Relaxed structures: La8As5P

In La8As5P, one La atom in 16 (9-fold site) was replaced by K, Zr or Ce. All runs used one cell of 28 atoms, in which the atoms and the lattice relaxed.

La8As5P (I-4), relaxed in HISS:
{"group": "I-4", "cell": {"a": 9.159, "c": 9.221}, "sites": [["As", "2a", 0, 0, 0], ["As", "8g", 0.1212, 0.7508, 0.3748], ["La", "8g", 0.0672, 0.6842, 0.0575], ["La", "8g", 0.0672, 0.8094, 0.6931], ["P", "2d", 0, 0.5, 0.75]]}

K substituting for La (9-fold site) in La8As5P (I-4), 1 in 16, relaxed in r2SCAN:
28
Lattice="-9.2079 0.0185 -0.0145 0.0185 -9.1998 0.0215 0.0145 -0.0216 9.2431" pbc="T T T"
As -9.182 0.014 -0.015
La -0.613 -6.292 0.547
La -8.604 -2.915 0.491
As -6.893 -5.737 1.186
As -2.332 -3.457 1.16
La -3.961 -6.305 1.764
La -5.219 -2.817 1.896
P -4.577 -9.147 2.225
La -1.747 -0.617 2.793
La -7.434 -8.584 2.854
As -8.138 -2.292 3.406
As -1.105 -6.929 3.483
La -7.534 -5.2 4.099
La -1.639 -4.024 4.089
As -4.559 -4.733 4.593
La -4.011 -7.637 5.146
K -5.205 -1.69 5.165
As -6.936 -7.986 5.79
As -2.154 -1.109 5.803
La -8.479 -1.715 6.348
La -0.62 -7.448 6.435
P 0.017 -4.572 6.925
La -2.867 -3.968 7.448
La -6.335 -5.256 7.508
As -3.459 -6.896 8.051
As -5.752 -2.345 8.219
La -6.251 -8.571 8.709
La -2.864 -0.6 8.762

K substituting for La (9-fold site) in La8As5P (I-4), 1 in 16, relaxed in PBEsol:
28
Lattice="-9.0689 0.0158 -0.0114 0.0158 -9.0678 0.0181 0.0114 -0.0182 9.0902" pbc="T T T"
La -0.607 -6.173 0.515
La -8.472 -2.885 0.466
As -2.301 -3.41 1.143
As -6.789 -5.641 1.169
La -3.898 -6.196 1.75
La -5.154 -2.789 1.883
P -4.509 -9.013 2.175
La -1.707 -0.633 2.745
La -7.345 -8.441 2.788
As -8.023 -2.253 3.348
As -1.108 -6.84 3.411
La -1.603 -3.963 4.035
La -7.444 -5.132 4.052
As -4.497 -4.669 4.529
La -3.944 -7.551 5.047
K -5.133 -1.657 5.069
As -6.838 -7.865 5.697
As -2.12 -1.108 5.709
La -0.632 -7.355 6.333
La -8.331 -1.681 6.258
P 0.017 -4.51 6.822
La -2.832 -3.904 7.312
La -6.225 -5.18 7.365
As -3.401 -6.797 7.921
As -5.66 -2.306 8.084
La -6.14 -8.436 8.584
La -2.846 -0.606 8.618
As -9.018 -9.065 9.094

K substituting for La (9-fold site) in La8As5P (I-4), 1 in 16, relaxed in HSE06:
28
Lattice="-9.189 0.0184 -0.0163 0.0184 -9.1736 0.0232 0.0163 -0.0232 9.2261" pbc="T T T"
As -9.156 0.013 -0.016
La -8.594 -2.9 0.489
La -0.611 -6.292 0.561
As -6.881 -5.728 1.188
As -2.327 -3.448 1.16
La -3.954 -6.293 1.746
La -5.203 -2.806 1.893
P -4.572 -9.12 2.221
La -1.759 -0.606 2.777
La -7.409 -8.571 2.854
As -8.129 -2.288 3.395
As -1.088 -6.907 3.481
La -7.514 -5.176 4.091
La -1.642 -4.017 4.078
As -4.547 -4.726 4.573
La -4.008 -7.618 5.144
K -5.186 -1.695 5.165
As -6.924 -7.963 5.777
As -2.146 -1.092 5.792
La -8.464 -1.715 6.329
La -0.615 -7.413 6.42
P 0.02 -4.556 6.906
La -2.85 -3.962 7.446
La -6.328 -5.245 7.509
As -3.455 -6.875 8.032
As -5.745 -2.345 8.208
La -6.241 -8.55 8.679
La -2.84 -0.592 8.753

K substituting for La (9-fold site) in La8As5P (I-4), 1 in 16, relaxed in HISS:
28
Lattice="-9.1936 0.0174 -0.0159 0.0174 -9.175 0.0228 0.016 -0.0228 9.2335" pbc="T T T"
As -9.158 0.007 -0.017
La -8.598 -2.902 0.493
La -0.614 -6.302 0.563
As -6.885 -5.733 1.189
As -2.327 -3.449 1.161
La -3.954 -6.3 1.745
La -5.204 -2.807 1.893
P -4.578 -9.124 2.226
La -1.763 -0.598 2.774
La -7.411 -8.577 2.858
As -8.133 -2.292 3.399
As -1.082 -6.904 3.487
La -7.514 -5.179 4.089
La -1.645 -4.017 4.081
As -4.55 -4.722 4.575
La -4.013 -7.616 5.15
K -5.188 -1.697 5.172
As -6.927 -7.968 5.78
As -2.151 -1.087 5.795
La -8.472 -1.716 6.333
La -0.613 -7.41 6.427
P 0.018 -4.554 6.907
La -6.335 -5.249 7.52
La -2.854 -3.959 7.452
As -3.461 -6.874 8.037
As -5.75 -2.347 8.212
La -6.251 -8.552 8.682
La -2.836 -0.587 8.766

Zr substituting for La (9-fold site) in La8As5P (I-4), 1 in 16, relaxed in r2SCAN:
28
Lattice="-9.0695 -0.0597 0.0435 -0.0593 -9.1401 0.0445 -0.043 -0.0448 9.2133" pbc="T T T"
As -0.103 -9.13 0.062
La -0.639 -6.224 0.52
La -8.432 -2.922 0.637
As -6.832 -5.669 1.21
As -2.277 -3.44 1.206
La -3.964 -6.278 1.843
La -5.156 -2.799 1.851
P -4.522 -9.092 2.16
La -1.7 -0.638 2.82
La -7.33 -8.597 2.925
As -1.144 -6.884 3.482
As -7.843 -2.328 3.594
La -1.697 -3.967 4.129
La -7.434 -5.252 4.161
As -4.589 -4.51 4.715
La -4.024 -7.558 5.097
Zr -5.256 -1.893 5.413
As -2.526 -1.221 5.681
As -6.825 -8.359 5.838
La -0.675 -7.468 6.436
La -8.567 -1.862 6.492
P -0.098 -4.641 6.892
La -6.311 -5.272 7.461
La -2.927 -3.971 7.488
As -5.725 -2.357 8.038
As -3.483 -6.885 8.063
La -2.971 -0.678 8.622
La -6.325 -8.587 8.774

Zr substituting for La (9-fold site) in La8As5P (I-4), 1 in 16, relaxed in PBEsol:
28
Lattice="-8.9796 -0.0234 0.021 -0.0234 -8.9736 -0.0272 -0.0211 0.0273 8.9972" pbc="T T T"
As -0.018 -0.01 0.011
La -0.634 -6.104 0.464
La -8.346 -2.894 0.526
As -6.731 -5.617 1.115
As -2.257 -3.38 1.115
La -5.129 -2.825 1.709
La -3.877 -6.196 1.774
P -4.494 -0.07 2.428
La -1.691 -0.61 2.74
La -7.29 -8.397 2.765
As -1.11 -6.72 3.358
As -7.765 -2.251 3.438
La -7.376 -5.12 4.001
La -1.642 -3.838 4.01
As -4.545 -4.31 4.495
La -3.904 -7.29 4.964
Zr -5.08 -1.635 5.031
As -6.72 -8.017 5.623
As -2.409 -1.084 5.597
La -0.637 -7.298 6.243
La -8.422 -1.68 6.275
P -0.042 -4.475 6.722
La -6.195 -5.096 7.213
La -2.87 -3.816 7.203
As -5.618 -2.211 7.709
As -3.434 -6.689 7.862
La -6.166 -8.353 8.498
La -2.921 -0.606 8.492

Zr substituting for La (9-fold site) in La8As5P (I-4), 1 in 16, relaxed in HSE06:
28
Lattice="-9.0421 -0.0648 0.0411 -0.0644 -9.1185 0.0528 -0.0405 -0.0533 9.1873" pbc="T T T"
As -0.106 -9.105 0.069
La -0.631 -6.215 0.524
La -8.414 -2.908 0.646
As -6.816 -5.649 1.217
As -2.27 -3.433 1.204
La -3.961 -6.265 1.837
La -5.131 -2.783 1.846
P -4.512 -9.061 2.124
La -1.7 -0.633 2.817
La -7.307 -8.586 2.927
As -1.148 -6.87 3.477
As -7.812 -2.326 3.586
La -1.701 -3.967 4.11
La -7.412 -5.235 4.151
As -4.578 -4.514 4.724
La -4.023 -7.552 5.088
Zr -5.245 -1.906 5.411
As -2.529 -1.235 5.664
As -6.806 -8.378 5.827
La -0.667 -7.45 6.422
La -8.55 -1.883 6.474
P -0.097 -4.642 6.864
La -6.297 -5.27 7.458
La -2.909 -3.973 7.48
As -3.47 -6.876 8.039
As -5.706 -2.362 8.021
La -2.952 -0.679 8.594
La -6.31 -8.584 8.755

Zr substituting for La (9-fold site) in La8As5P (I-4), 1 in 16, relaxed in HISS:
28
Lattice="-9.0437 -0.0677 0.0416 -0.0672 -9.1254 0.0569 -0.041 -0.0573 9.2023" pbc="T T T"
As -0.111 -9.11 0.077
La -0.629 -6.222 0.526
La -8.422 -2.907 0.644
As -6.817 -5.643 1.218
As -2.275 -3.439 1.213
La -3.966 -6.271 1.845
La -5.137 -2.779 1.852
P -4.51 -9.065 2.128
La -1.7 -0.635 2.821
La -7.306 -8.598 2.939
As -1.146 -6.879 3.485
As -7.824 -2.332 3.591
La -1.704 -3.975 4.118
La -7.412 -5.24 4.155
As -4.58 -4.52 4.741
La -4.027 -7.559 5.098
Zr -5.251 -1.921 5.439
As -2.538 -1.244 5.666
As -6.805 -8.406 5.842
La -0.664 -7.456 6.437
La -8.554 -1.893 6.489
P -0.098 -4.65 6.868
La -6.301 -5.279 7.472
La -2.908 -3.98 7.501
As -5.708 -2.369 8.038
As -3.469 -6.886 8.055
La -2.95 -0.691 8.595
La -6.319 -8.59 8.772
